Relaxed structures from a DFT study of one CO molecule in organosilicate glass (SiCOH) with one methyl group to three Si (modelled as Si30C10O55H30)

They can include metastable forms, forms that only their symmetry keeps from distorting, and reference structures, such as a clean host or a free molecule. Many lattices were held, and may come from another functional. Learned potentials proposed many of the starting structures, and made any amorphous part.

A cell of the film with one added CO (11 C, 30 H, 56 O and 30 Si atoms), relaxed in r2SCAN+rVV10:
127
Lattice="12.0529 -0.1665 0.149 -0.1665 11.8521 0.194 0.1479 0.1981 12.4905" pbc="T T T"
O 10.353 0.074 0.24
O 3.821 9.13 0.548
H 2.919 3.957 0.597
C 8.318 9.467 0.576
H 9.396 9.624 0.633
O 4.222 1.154 0.684
Si 8.726 5.375 0.744
Si 2.643 1.54 0.78
H 7.835 10.33 1.038
O 5.666 7.327 1.137
O 6.656 2.069 1.163
H 1.318 3.551 1.247
H 10.232 7.257 1.194
H 8.062 8.588 1.171
C 2.381 3.289 1.28
O 9.315 2.145 1.447
Si 10.106 0.758 1.681
Si 5.451 1.141 1.707
O 7.917 4.326 1.694
H 2.81 6.337 1.661
Si 4.414 8.187 1.736
O 1.906 0.509 1.829
C 9.699 6.514 1.793
Si 7.902 2.747 1.951
O 5.844 11.486 2.133
H 2.753 3.47 2.294
H 10.44 5.919 2.337
C 3.133 7.06 2.417
O 11.486 1.059 2.474
H 9.083 7.038 2.53
H 2.255 7.623 2.747
O 9.008 11.606 2.715
Si 0.726 0.443 2.937
O 4.99 9.116 2.95
O 4.912 1.7 3.144
H 11.624 7.745 3.134
H 3.523 6.502 3.274
Si 5.722 10.468 3.398
O 7.747 2.424 3.515
O 0.104 10.773 3.46
O 7.214 10.142 3.951
Si 8.59 10.978 4.141
C 11.638 7.891 4.215
O 1.208 1.149 4.303
H 0.555 7.72 4.441
Si 4.931 1.006 4.618
O 9.747 9.983 4.63
O 4.888 11.246 4.566
H 10.866 7.249 4.652
Si 11.345 9.647 4.652
O 8.547 0.362 4.983
Si 7.757 1.783 4.986
C 2.74 9.009 5.346
O 3.614 1.426 5.407
O 6.222 1.537 5.444
H 6.302 7.779 5.471
H 1.727 3.92 5.601
Si 2.013 1.475 5.676
O 3.025 8.019 5.829
O 8.496 2.846 5.925
H 7.035 6.246 5.977
H 5.274 6.437 6.008
C 6.223 6.952 6.185
O 11.83 9.937 6.171
C 1.488 3.115 6.303
H 0.406 3.118 6.472
O 1.729 0.345 6.799
H 11.953 6.684 7.034
H 1.976 3.33 7.259
Si 8.925 3.232 7.422
O 9.724 4.636 7.399
H 0.74 5.466 7.605
Si 11.332 10.096 7.695
C 0.044 6.283 7.809
Si 6.341 7.552 7.916
O 10.511 11.473 7.879
O 9.879 2.059 8.019
O 3.209 10.316 7.961
O 7.769 8.313 8.135
O 10.382 8.856 8.078
O 5.161 8.62 8.239
Si 1.921 11.25 8.237
O 8.114 0.07 8.281
O 7.589 3.341 8.323
H 3.67 4.639 8.357
Si 9.653 0.531 8.511
H 0.505 6.955 8.54
O 0.616 10.297 8.474
Si 10.495 5.473 8.582
O 6.229 6.293 8.948
Si 9.168 8.214 8.932
Si 4.473 9.91 8.902
O 5.463 11.19 8.926
H 3.128 6.155 9.094
O 9.535 6.657 9.148
C 3.61 5.194 9.3
O 2.413 0.282 9.368
Si 6.769 11.835 9.607
O 10.7 4.438 9.81
Si 7.18 3 9.857
O 6.641 1.48 9.959
H 2.972 4.624 9.984
Si 5.301 5.437 9.975
O 9.87 0.45 10.115
O 6.009 4.006 10.287
O 9.052 9.015 10.333
O 3.963 9.553 10.39
O 0.225 0.307 10.713
H 1.304 8.02 10.687
O 8.506 3.185 10.777
O 7.236 10.915 10.839
Si 1.82 0.245 10.876
Si 10.012 3.717 11.075
Si 10.911 0.852 11.277
O 6.655 8.416 11.257
Si 7.865 9.511 11.346
O 10.986 2.464 11.41
O 5.238 6.224 11.409
H 2.513 7.009 11.505
C 1.936 7.936 11.578
Si 3.032 9.41 11.711
O 2.248 1.527 11.754
O 2.113 10.75 11.826
Si 6.365 7.107 12.163
O 9.928 4.771 12.29
O 7.761 6.306 12.31
H 1.273 7.861 12.447

A cell of the film with one added CO (11 C, 30 H, 56 O and 30 Si atoms), relaxed in r2SCAN+rVV10:
127
Lattice="12.0529 -0.1665 0.149 -0.1665 11.8521 0.194 0.1479 0.1981 12.4905" pbc="T T T"
O 10.407 0.066 0.247
O 3.831 9.173 0.525
H 2.984 3.955 0.629
C 8.298 9.485 0.552
H 9.376 9.646 0.6
O 4.228 1.14 0.692
Si 2.65 1.54 0.771
Si 8.725 5.378 0.759
H 7.815 10.353 1.004
O 5.601 7.296 1.125
O 6.646 2.087 1.179
H 1.339 3.571 1.177
H 10.215 7.284 1.187
H 8.049 8.613 1.161
C 2.394 3.29 1.27
O 9.308 2.117 1.431
Si 10.12 0.747 1.683
Si 5.456 1.136 1.716
O 7.956 4.317 1.724
H 2.754 6.363 1.729
Si 4.385 8.21 1.716
O 1.9 0.515 1.815
C 9.696 6.536 1.793
Si 7.912 2.738 1.961
O 5.869 11.488 2.14
H 2.703 3.454 2.308
H 10.447 5.95 2.332
C 3.035 7.173 2.409
O 11.485 1.068 2.496
H 9.081 7.054 2.535
H 2.15 7.794 2.583
O 9.03 11.579 2.706
Si 0.736 0.458 2.941
O 5 9.114 2.925
O 4.909 1.672 3.159
H 11.707 7.72 3.17
H 3.325 6.731 3.366
Si 5.738 10.454 3.392
O 7.773 2.385 3.519
O 0.131 10.785 3.474
C 5.221 4.561 3.785
O 7.23 10.115 3.938
Si 8.61 10.943 4.127
C 11.739 7.897 4.246
O 1.24 1.172 4.294
H 0.685 7.8 4.459
Si 4.947 0.972 4.632
O 4.385 4.47 4.552
O 9.767 9.94 4.603
O 4.901 11.215 4.569
H 11.016 7.225 4.72
Si 11.373 9.645 4.656
O 8.571 0.318 4.98
Si 7.785 1.741 4.988
O 3.637 1.391 5.433
O 6.248 1.504 5.444
H 6.348 7.863 5.47
H 1.775 3.931 5.6
Si 2.034 1.482 5.679
O 8.533 2.799 5.928
H 6.824 6.214 5.919
H 5.117 6.692 5.972
C 6.139 7.036 6.156
O 11.829 9.959 6.177
C 1.525 3.129 6.3
H 0.441 3.138 6.463
O 1.711 0.355 6.795
H 11.961 6.679 7.031
H 2.01 3.339 7.259
Si 8.938 3.215 7.424
O 9.734 4.62 7.395
H 0.742 5.46 7.607
Si 11.332 10.099 7.703
C 0.046 6.279 7.807
Si 6.329 7.572 7.9
O 3.2 10.315 7.925
O 10.506 11.47 7.901
O 9.887 2.057 8.057
O 7.775 8.301 8.098
O 10.386 8.852 8.077
Si 1.919 11.251 8.223
O 8.113 0.073 8.277
O 7.588 3.332 8.301
H 3.657 4.668 8.312
O 5.173 8.649 8.261
Si 9.648 0.526 8.534
H 0.504 6.95 8.54
O 0.615 10.302 8.48
Si 10.497 5.469 8.576
O 6.212 6.298 8.912
Si 9.163 8.207 8.915
Si 4.463 9.946 8.88
O 5.442 11.236 8.881
H 3.107 6.162 9.086
O 9.53 6.651 9.133
C 3.596 5.199 9.268
O 2.432 0.28 9.354
Si 6.753 11.843 9.587
Si 7.176 3.007 9.839
O 10.704 4.446 9.813
H 2.965 4.611 9.941
Si 5.288 5.438 9.941
O 6.65 1.483 9.96
O 9.848 0.435 10.141
O 5.993 4.005 10.246
O 9.025 9.005 10.315
O 3.959 9.615 10.375
H 1.356 8.002 10.649
O 0.231 0.351 10.667
O 8.493 3.215 10.763
O 7.188 10.889 10.806
Si 1.822 0.258 10.855
Si 10.002 3.732 11.073
Si 10.912 0.86 11.277
O 6.639 8.393 11.263
Si 7.837 9.501 11.328
O 10.963 2.47 11.413
O 5.227 6.208 11.383
H 2.567 7.025 11.506
C 1.969 7.941 11.555
O 2.263 1.53 11.741
Si 3.032 9.439 11.692
O 2.08 10.756 11.814
Si 6.339 7.085 12.165
O 9.922 4.784 12.29
O 7.733 6.287 12.34
H 1.289 7.863 12.409

A cell of the film with one added CO (11 C, 30 H, 56 O and 30 Si atoms), relaxed in r2SCAN+rVV10:
127
Lattice="12.0529 -0.1665 0.149 -0.1665 11.8521 0.194 0.1479 0.1981 12.4905" pbc="T T T"
O 10.419 0.083 0.242
O 3.855 9.148 0.538
H 2.969 3.981 0.576
C 8.336 9.504 0.57
H 9.414 9.662 0.633
O 4.275 1.193 0.688
Si 2.691 1.563 0.767
Si 8.785 5.404 0.754
H 7.85 10.377 1.01
O 5.696 7.338 1.133
H 10.233 7.352 1.108
O 6.695 2.147 1.171
C 2.405 3.316 1.241
H 1.344 3.574 1.161
H 8.073 8.638 1.18
O 9.353 2.15 1.435
Si 10.156 0.773 1.679
Si 5.503 1.2 1.714
H 2.811 6.393 1.716
C 9.767 6.593 1.742
Si 4.456 8.217 1.731
O 1.958 0.542 1.832
O 8.021 4.365 1.751
Si 7.961 2.779 1.968
O 5.914 11.55 2.142
H 10.566 6.039 2.244
H 2.731 3.507 2.268
O 11.537 1.092 2.467
C 3.178 7.115 2.452
H 9.173 7.097 2.51
O 9.071 11.616 2.718
H 2.325 7.699 2.811
Si 0.778 0.486 2.941
O 5.053 9.162 2.917
H 11.757 7.763 3.149
O 4.954 1.749 3.15
H 3.587 6.553 3.298
Si 5.765 10.514 3.391
O 7.791 2.42 3.52
O 0.162 10.819 3.482
C 10.988 3.713 3.92
O 11.99 4.248 3.87
O 7.249 10.191 3.967
Si 8.644 10.997 4.145
C 11.756 7.928 4.229
O 1.252 1.216 4.302
H 0.687 7.816 4.469
O 4.891 11.274 4.542
Si 4.968 1.034 4.614
O 9.793 9.982 4.617
H 11.015 7.256 4.674
Si 11.398 9.674 4.655
O 8.627 0.381 4.994
Si 7.809 1.788 4.993
O 3.659 1.471 5.41
O 6.275 1.52 5.443
H 6.388 7.794 5.477
Si 2.06 1.495 5.688
H 1.77 3.946 5.744
O 8.515 2.86 5.945
H 6.999 6.203 5.968
H 5.258 6.528 5.991
C 6.243 6.967 6.181
O 11.866 9.966 6.176
C 1.532 3.101 6.396
H 0.45 3.095 6.571
O 1.786 0.32 6.766
H 12.018 6.658 7.034
Si 8.964 3.247 7.434
H 2.023 3.255 7.363
O 9.775 4.645 7.396
H 0.795 5.459 7.652
Si 11.37 10.109 7.701
C 0.095 6.28 7.825
Si 6.383 7.551 7.916
O 3.244 10.294 7.948
O 10.551 11.485 7.895
O 9.917 2.07 8.027
O 7.814 8.304 8.13
O 10.421 8.866 8.075
O 5.213 8.627 8.243
Si 1.966 11.24 8.22
O 8.152 0.081 8.277
O 7.638 3.368 8.346
H 3.704 4.645 8.36
Si 9.688 0.543 8.521
H 0.544 6.97 8.547
O 0.654 10.305 8.477
Si 10.54 5.479 8.588
O 6.262 6.29 8.945
Si 9.211 8.22 8.931
Si 4.514 9.917 8.89
O 5.492 11.209 8.902
H 3.156 6.151 9.112
O 9.584 6.666 9.153
O 2.461 0.287 9.344
C 3.644 5.191 9.307
Si 6.798 11.845 9.593
O 10.728 4.441 9.815
Si 7.22 3.01 9.873
O 6.682 1.488 9.956
H 3.012 4.612 9.989
Si 5.336 5.438 9.978
O 9.9 0.464 10.126
O 6.042 4.008 10.299
O 9.089 9.027 10.329
O 4.015 9.57 10.384
O 0.271 0.338 10.687
H 1.371 8 10.661
O 8.539 3.194 10.801
O 7.253 10.911 10.819
Si 1.866 0.252 10.853
Si 10.047 3.728 11.086
Si 10.956 0.867 11.276
O 6.701 8.408 11.254
Si 7.896 9.519 11.337
O 11.026 2.478 11.419
O 5.273 6.23 11.409
H 2.579 7.01 11.507
C 1.992 7.932 11.561
O 2.31 1.522 11.74
Si 3.073 9.417 11.695
O 2.138 10.747 11.798
Si 6.401 7.107 12.167
O 9.976 4.787 12.299
O 7.789 6.295 12.327
H 1.319 7.86 12.422

A cell of the film with one added CO (11 C, 30 H, 56 O and 30 Si atoms), relaxed in r2SCAN+rVV10:
127
Lattice="12.0529 -0.1665 0.149 -0.1665 11.8521 0.194 0.1479 0.1981 12.4905" pbc="T T T"
O 10.381 0.083 0.232
O 3.862 9.14 0.53
H 2.95 3.974 0.569
C 8.326 9.513 0.576
H 9.406 9.647 0.649
O 4.297 1.198 0.683
Si 2.711 1.556 0.771
Si 8.792 5.412 0.753
H 7.855 10.401 1.003
O 5.699 7.333 1.137
H 10.229 7.373 1.052
O 6.715 2.164 1.176
H 1.351 3.551 1.21
H 8.038 8.659 1.193
C 2.417 3.304 1.253
O 9.377 2.165 1.463
Si 10.16 0.77 1.676
Si 5.523 1.211 1.713
H 2.812 6.399 1.735
C 9.778 6.623 1.708
Si 4.462 8.218 1.73
O 1.989 0.524 1.835
O 8.052 4.378 1.775
Si 7.979 2.792 1.982
O 5.938 11.564 2.143
H 10.585 6.079 2.206
H 2.776 3.502 2.268
O 11.562 1.066 2.434
C 3.184 7.124 2.465
H 9.192 7.137 2.475
O 9.076 11.625 2.729
H 2.336 7.712 2.827
Si 0.794 0.464 2.929
O 5.067 9.172 2.905
O 4.964 1.757 3.146
H 11.757 7.744 3.164
H 3.598 6.566 3.312
Si 5.775 10.522 3.387
O 7.799 2.428 3.531
O 0.173 10.799 3.475
O 11.806 4.257 3.628
O 7.255 10.198 3.975
C 11.064 3.527 4.087
C 11.749 7.916 4.242
Si 8.649 11.004 4.155
O 1.248 1.198 4.293
H 0.678 7.802 4.49
O 4.888 11.277 4.531
Si 4.966 1.036 4.607
O 9.8 9.988 4.623
H 11.003 7.25 4.686
Si 11.402 9.667 4.656
O 8.629 0.387 5.004
Si 7.805 1.791 5.003
O 3.653 1.472 5.396
O 6.269 1.514 5.442
H 6.415 7.787 5.478
Si 2.055 1.497 5.675
H 1.732 3.942 5.667
O 8.485 2.872 5.961
H 6.997 6.19 5.981
H 5.261 6.54 5.986
C 6.251 6.966 6.183
O 11.873 9.965 6.176
C 1.521 3.115 6.352
H 0.443 3.099 6.55
O 1.783 0.34 6.773
H 12.01 6.694 7.065
H 2.03 3.308 7.301
Si 8.956 3.255 7.442
O 9.762 4.655 7.399
H 0.774 5.451 7.615
Si 11.365 10.114 7.697
C 0.091 6.276 7.831
Si 6.38 7.553 7.918
O 3.237 10.304 7.947
O 10.536 11.487 7.876
O 9.915 2.076 8.021
O 7.812 8.305 8.14
O 10.419 8.87 8.076
O 5.211 8.635 8.23
Si 1.961 11.252 8.222
O 8.143 0.095 8.28
O 7.639 3.374 8.367
H 3.708 4.62 8.37
Si 9.683 0.549 8.511
O 0.644 10.322 8.479
Si 10.533 5.481 8.592
H 0.561 6.928 8.573
O 6.248 6.295 8.948
Si 9.211 8.225 8.938
Si 4.508 9.92 8.884
O 5.484 11.213 8.905
H 3.14 6.123 9.116
O 9.586 6.672 9.165
O 2.456 0.292 9.35
C 3.641 5.17 9.315
Si 6.79 11.85 9.597
O 10.715 4.434 9.812
Si 7.217 3.01 9.89
O 6.669 1.49 9.967
H 3.017 4.586 10
Si 5.33 5.438 9.985
O 9.91 0.463 10.113
O 6.045 4.015 10.317
O 9.092 9.034 10.335
O 4.011 9.559 10.376
O 0.274 0.334 10.714
H 1.364 7.996 10.667
O 8.537 3.18 10.82
O 7.25 10.911 10.818
Si 1.87 0.251 10.862
Si 10.045 3.723 11.091
Si 10.952 0.865 11.275
O 6.707 8.404 11.258
Si 7.895 9.522 11.341
O 11.028 2.476 11.42
O 5.262 6.237 11.41
H 2.575 7.004 11.508
C 1.989 7.927 11.564
O 2.327 1.518 11.745
Si 3.074 9.409 11.691
O 2.144 10.742 11.799
Si 6.4 7.104 12.169
O 9.978 4.786 12.299
O 7.779 6.276 12.327
H 1.32 7.857 12.428

A cell of the film (10 C, 30 H, 55 O and 30 Si atoms), relaxed in r2SCAN+rVV10:
125
Lattice="12.0529 -0.1665 0.149 -0.1665 11.8521 0.194 0.1479 0.1981 12.4905" pbc="T T T"
O 10.403 0.069 0.242
H 2.913 3.968 0.539
O 3.818 9.127 0.52
C 8.348 9.467 0.531
H 9.424 9.642 0.573
O 4.225 1.173 0.68
Si 2.643 1.552 0.74
Si 8.748 5.378 0.756
H 7.857 10.319 1.006
O 5.679 7.345 1.124
H 8.117 8.58 1.126
O 6.651 2.107 1.164
C 2.365 3.305 1.217
H 1.301 3.562 1.164
H 10.265 7.262 1.185
O 9.31 2.134 1.415
Si 10.114 0.76 1.672
Si 5.453 1.169 1.705
O 7.952 4.335 1.722
H 2.805 6.35 1.663
Si 4.419 8.198 1.714
O 1.889 0.53 1.786
C 9.733 6.523 1.791
Si 7.915 2.752 1.95
O 5.855 11.516 2.129
H 2.718 3.497 2.236
H 10.476 5.928 2.334
C 3.152 7.068 2.412
O 11.477 1.084 2.487
H 9.124 7.053 2.53
O 9.013 11.602 2.696
H 2.286 7.632 2.771
Si 0.731 0.467 2.917
O 4.984 9.141 2.918
O 4.916 1.723 3.144
H 11.738 7.728 3.154
H 3.565 6.503 3.254
Si 5.716 10.486 3.383
O 0.116 10.795 3.442
O 7.777 2.403 3.51
O 7.206 10.153 3.94
Si 8.597 10.965 4.118
C 11.738 7.911 4.23
O 1.245 1.168 4.274
H 0.676 7.824 4.472
O 4.866 11.257 4.546
Si 4.939 1.017 4.612
Si 11.358 9.659 4.628
O 9.751 9.949 4.577
H 11.009 7.235 4.689
O 8.578 0.341 4.975
Si 7.783 1.761 4.981
O 3.634 1.456 5.413
O 6.247 1.514 5.433
H 6.307 7.747 5.449
H 1.713 3.92 5.629
Si 2.029 1.478 5.664
O 8.517 2.822 5.928
H 6.91 6.157 5.95
H 5.173 6.499 5.998
O 11.819 9.984 6.145
C 6.165 6.931 6.165
C 1.478 3.101 6.315
H 0.395 3.09 6.477
O 1.746 0.321 6.758
H 11.981 6.653 7.029
H 1.958 3.304 7.278
Si 8.934 3.22 7.426
O 9.733 4.624 7.399
H 0.754 5.442 7.631
Si 11.33 10.096 7.675
C 0.058 6.264 7.814
Si 6.338 7.531 7.892
O 3.21 10.283 7.924
O 10.505 11.464 7.896
O 9.883 2.051 8.04
O 10.387 8.841 8.028
O 7.781 8.271 8.076
O 5.183 8.62 8.224
Si 1.929 11.225 8.199
O 8.11 0.068 8.28
O 7.593 3.335 8.319
H 3.658 4.626 8.379
O 0.617 10.286 8.446
Si 9.648 0.523 8.527
H 0.511 6.945 8.542
Si 10.503 5.465 8.581
O 6.221 6.284 8.936
Si 9.173 8.206 8.888
Si 4.474 9.903 8.874
O 5.449 11.197 8.903
H 3.116 6.141 9.119
O 9.549 6.657 9.139
O 2.426 0.263 9.327
C 3.606 5.182 9.321
Si 6.754 11.835 9.594
O 10.701 4.438 9.814
Si 7.183 2.996 9.854
O 6.636 1.478 9.954
H 2.98 4.611 10.013
Si 5.304 5.432 9.976
O 9.859 0.438 10.132
O 6.013 4.002 10.284
O 9.044 9.036 10.27
O 3.965 9.542 10.362
O 0.236 0.321 10.671
H 1.311 7.996 10.659
Si 1.831 0.238 10.834
O 8.507 3.183 10.775
O 7.21 10.905 10.824
Si 10.013 3.714 11.076
O 6.676 8.398 11.234
Si 10.924 0.85 11.27
Si 7.87 9.509 11.31
O 10.99 2.461 11.404
O 5.255 6.218 11.41
H 2.52 6.998 11.493
C 1.939 7.923 11.554
O 2.278 1.517 11.707
Si 3.031 9.401 11.68
O 2.107 10.739 11.787
Si 6.383 7.104 12.159
O 9.936 4.764 12.295
O 7.776 6.303 12.326
H 1.272 7.854 12.42

A cell of the film with one added CO (11 C, 30 H, 56 O and 30 Si atoms), relaxed in r2SCAN+rVV10:
127
Lattice="11.9381 -0.1924 -0.2767 -0.1928 12.2302 -0.2485 -0.2786 -0.251 11.684" pbc="T T T"
Si 3.568 7.657 -0.193
C 9.141 9.711 -0.219
O 3.017 9.178 -0.086
O 5.826 3.085 0.004
O 1.293 11.124 -0.001
O 3.382 4.141 0.083
O 0.792 4.555 0.107
O 2.413 6.603 0.196
H 0.055 1.541 0.292
Si 4.264 2.803 0.33
Si 7.446 10.215 0.258
Si 2.209 5.071 0.717
O 10.342 5.074 0.681
H 9.784 9.735 0.663
O 7.746 4.684 0.822
O 4.83 7.412 0.767
O 7.45 11.635 1.076
C 0.596 1.419 1.234
H 1.492 2.042 1.186
O 6.82 9.1 1.262
Si 0.863 11.912 1.345
H 11.648 7.698 1.615
H 9.472 2.178 1.661
Si 9.131 4.625 1.668
O 11.565 10.879 1.724
O 4.168 2.462 1.935
Si 5.794 8.028 1.885
H -0.026 1.809 2.045
H 1.367 8.414 2.244
C 9.465 2.979 2.409
O 6.618 6.819 2.537
O 2.06 11.895 2.474
O 6.508 1.436 2.567
C 2.202 5 2.556
O 5.301 11.281 2.626
Si 6.882 -0.124 2.66
C 0.354 8.34 2.656
H 10.44 2.988 2.908
H 2.061 3.973 2.91
O 8.986 5.725 2.866
Si 11.66 9.784 2.927
H 3.151 5.368 2.963
H 1.397 5.618 2.964
O 4.876 8.712 3.033
Si 5.263 2.318 3.104
H 8.708 2.724 3.157
O 5.875 3.754 3.54
H 0.397 7.663 3.517
O 10.148 9.66 3.486
Si 7.781 6.513 3.603
Si 4.856 10.165 3.724
O 7.622 11.858 3.721
Si 2.096 11.426 4.032
O 8.344 7.879 4.228
O 3.38 10.47 4.27
O 0.728 10.616 4.342
O 4.607 1.655 4.428
O 11.259 1.01 4.498
Si 9.39 8.99 4.734
O 7.133 5.656 4.815
O 5.947 10.215 4.932
Si 6.265 4.316 5.007
Si 7.31 11.092 5.115
H 10.231 5.229 5.159
O 2.432 0.468 5.286
C 10.685 0.639 5.406
O 8.553 10.145 5.49
Si 3.736 1.304 5.748
O 10.485 8.349 5.713
O 7.193 3.197 5.776
O 4.885 4.625 5.811
C 10.166 5.528 6.21
O 0.723 7.115 6.449
O 3.297 2.652 6.531
H 9.108 5.627 6.474
Si 11.063 7.092 6.545
O 7.267 -0.086 6.56
O 4.635 0.386 6.734
H 10.582 4.715 6.817
O 2.412 5.097 6.839
Si 3.739 4.17 6.876
H 7.415 9.035 7.309
Si 7.402 3.071 7.388
Si 1.888 6.527 7.411
Si 6.05 0.397 7.52
O 3.18 7.514 7.465
O 6.383 1.926 7.945
O 7 4.536 7.94
O 8.885 2.752 7.954
O 10.952 7.501 8.124
O 5.609 6.692 8.287
C 7.626 9.388 8.32
H 2.194 9.688 8.337
H 8.49 10.055 8.27
O 4.401 4.322 8.359
Si 4.353 7.684 8.573
O 4.837 9.21 8.599
O 5.786 11.652 8.551
Si 5.755 5.149 8.758
H 1.178 11.049 8.808
O 1.222 6.422 8.903
H 7.912 8.507 8.904
Si 6.109 10.127 9.046
C 2.021 10.423 9.127
H 2.905 11.061 9.187
H 8.732 0.157 9.445
H 10.476 0.456 9.406
Si 9.166 2.537 9.569
Si -0.023 7.223 9.619
C 9.536 0.765 9.874
H 3.658 1.406 9.912
O 3.762 7.17 9.975
O 10.37 3.511 10.051
O 6.089 5.003 10.328
O 11.1 6.038 10.309
O 7.81 2.96 10.364
O 0.426 8.522 10.465
Si 1.555 9.676 10.741
O 6.172 10.15 10.668
H 9.313 10.12 10.718
H 9.585 0.542 10.945
H 2.382 0.922 11.038
C 3.446 1.155 10.958
Si 10.992 4.615 11.061
H 8.87 8.44 11.066
H 4.018 0.254 11.207
Si 6.732 3.806 11.224

A cell of the film with one added CO (11 C, 30 H, 56 O and 30 Si atoms), relaxed in r2SCAN+rVV10:
127
Lattice="11.9381 -0.1924 -0.2767 -0.1928 12.2302 -0.2485 -0.2786 -0.251 11.684" pbc="T T T"
Si 3.567 7.636 -0.212
C 9.128 9.678 -0.217
O 3.013 9.154 -0.086
O 5.802 3.111 0.028
O 1.278 11.092 -0.005
O 3.325 4.079 0.065
O 2.414 6.569 0.148
H 0.095 1.51 0.22
O 0.756 4.551 0.173
Si 7.431 10.193 0.243
Si 4.252 2.782 0.355
Si 2.202 5.056 0.717
O 10.303 5.124 0.678
H 9.759 9.684 0.674
O 7.714 4.719 0.838
O 4.817 7.378 0.762
O 7.43 11.619 1.049
C 0.592 1.404 1.187
H 1.483 2.036 1.174
O 6.791 9.086 1.249
Si 0.851 11.9 1.327
H 11.714 7.711 1.585
H 9.459 2.222 1.654
Si 9.106 4.665 1.675
O 11.546 10.887 1.717
Si 5.764 8.02 1.881
H -0.073 1.799 1.961
O 4.155 2.488 1.969
H 1.416 8.467 2.239
C 9.448 3.015 2.41
O 6.496 1.432 2.529
O 2.05 11.888 2.455
Si 6.866 -0.129 2.632
C 2.262 5.035 2.557
O 6.585 6.83 2.571
C 0.4 8.363 2.637
O 5.283 11.283 2.606
H 10.42 3.021 2.914
H 2.091 4.026 2.943
H 3.241 5.371 2.92
O 8.97 5.766 2.872
Si 11.66 9.786 2.916
H 1.5 5.699 2.976
O 4.828 8.719 3.007
Si 5.276 2.32 3.111
H 8.687 2.751 3.15
O 5.914 3.744 3.549
H 0.45 7.681 3.494
O 10.148 9.618 3.461
Si 7.761 6.534 3.624
Si 4.84 10.168 3.706
O 7.606 11.863 3.691
Si 2.085 11.436 4.02
O 8.308 7.901 4.258
O 3.372 10.486 4.271
O 0.713 10.634 4.335
O 4.64 1.649 4.441
Si 9.384 8.999 4.731
O 7.14 5.657 4.835
O 5.95 10.202 4.899
Si 6.287 4.308 5.02
H 10.22 5.242 5.139
Si 7.302 11.098 5.085
O 2.426 0.491 5.255
O 8.569 10.185 5.467
Si 3.737 1.304 5.74
O 10.472 8.358 5.718
O 7.22 3.198 5.795
O 4.899 4.609 5.811
C 10.165 5.531 6.193
O 0.72 7.12 6.429
O 7.245 -0.081 6.529
O 3.295 2.652 6.52
H 9.11 5.623 6.469
Si 11.06 7.095 6.533
O 4.614 0.377 6.738
H 10.592 4.715 6.788
O 2.421 5.107 6.798
Si 3.739 4.169 6.866
H 7.43 9.038 7.279
Si 7.405 3.06 7.408
Si 1.889 6.527 7.384
O 3.177 7.517 7.445
Si 6.039 0.39 7.507
O 6.37 1.917 7.941
O 8.877 2.727 7.997
O 6.998 4.522 7.965
O 10.952 7.487 8.115
O 5.607 6.685 8.264
C 7.637 9.383 8.295
H 2.198 9.688 8.331
H 8.499 10.053 8.255
O 4.389 4.322 8.354
Si 4.354 7.683 8.548
O 5.795 11.644 8.536
O 4.844 9.206 8.561
Si 5.742 5.148 8.757
H 1.197 11.056 8.821
O 1.227 6.409 8.876
H 7.922 8.497 8.872
O 1.383 3.123 8.973
Si 6.116 10.115 9.021
C 0.832 2.136 9.086
C 2.029 10.412 9.131
H 2.921 11.037 9.207
H 10.361 0.383 9.489
H 8.601 0.162 9.574
Si 9.133 2.52 9.618
Si -0.018 7.199 9.602
C 9.444 0.744 9.964
H 3.717 1.293 9.976
O 3.771 7.177 9.956
O 10.353 3.474 10.105
O 6.055 5.021 10.334
O 11.106 6.003 10.28
O 7.778 2.985 10.388
O 0.429 8.492 10.455
O 6.17 10.124 10.643
Si 1.552 9.651 10.736
H 9.315 10.094 10.735
H 9.503 0.553 11.041
C 3.503 1.076 11.029
H 2.451 0.796 11.109
Si 10.971 4.611 11.082
H 8.852 8.413 11.055
Si 6.702 3.835 11.243
H 4.113 0.211 11.317
